Relaxed crystal structures

Ta2Co3Si2 (R3m), relaxed in r2SCAN:
{"group": "R3m", "cell": {"a": 4.049, "c": 19.769}, "sites": [["Ta", "3a", 0, 0, 0.119], ["Co", "3a", 0, 0, 0.2492], ["Si", "3a", 0, 0, 0.3731], ["Co", "3a", 0, 0, 0.5031], ["Ta", "3a", 0, 0, 0.6313], ["Co", "3a", 0, 0, 0.7537], ["Si", "3a", 0, 0, 0.8791]]}

Ti4Co7Si4 (R3m), relaxed in r2SCAN:
{"group": "R3m", "cell": {"a": 4.006, "c": 39.125}, "sites": [["Ti", "3a", 0, 0, 0.0595], ["Co", "3a", 0, 0, 0.1249], ["Si", "3a", 0, 0, 0.1887], ["Co", "3a", 0, 0, 0.2523], ["Ti", "3a", 0, 0, 0.3167], ["Co", "3a", 0, 0, 0.3767], ["Si", "3a", 0, 0, 0.4377], ["Co", "3a", 0, 0, 0.5008], ["Ti", "3a", 0, 0, 0.5643], ["Co", "3a", 0, 0, 0.6259], ["Si", "3a", 0, 0, 0.6874], ["Co", "3a", 0, 0, 0.7506], ["Ti", "3a", 0, 0, 0.8129], ["Co", "3a", 0, 0, 0.8765], ["Si", "3a", 0, 0, 0.9406]]}

Ti4Co7Si4 (P-4m2), relaxed in r2SCAN:
{"group": "P-4m2", "cell": {"a": 4.001, "c": 11.339}, "sites": [["Ti", "2g", 0, 0.5, 0.1111], ["Ti", "2g", 0, 0.5, 0.6266], ["Si", "2g", 0, 0.5, 0.372], ["Si", "2g", 0, 0.5, 0.8759], ["Co", "1b", 0.5, 0.5, 0], ["Co", "1c", 0.5, 0.5, 0.5], ["Co", "1d", 0, 0, 0.5], ["Co", "2e", 0, 0, 0.2481], ["Co", "2f", 0.5, 0.5, 0.2482]]}
